Relaxed structures: Ni8Ag

In Ni8Ag, every Ni atom was replaced by Fe, Co or Ru. Each began in the structure of Ni8Ag, and the atoms and the lattice relaxed within its symmetry.

Fe8Ag (I4/mmm), spin-polarized, relaxed in PBEsol (VASP):
{"group": "I4/mmm", "cell": {"a": 8.563, "c": 2.897}, "sites": [["Ag", "2a", 0, 0, 0], ["Fe", "8h", 0.176, 0.176, 0.5], ["Fe", "8i", 0, 0.3365, 0]]}

Ru8Ag (I4/mmm), held on the lattice of Ni8Ag, relaxed in PBEsol (VASP):
{"group": "I4/mmm", "cell": {"a": 7.525, "c": 3.519}, "sites": [["Ag", "2a", 0, 0, 0], ["Ru", "8h", 0.17, 0.17, 0.5], ["Ru", "8i", 0, 0.337, 0]]}
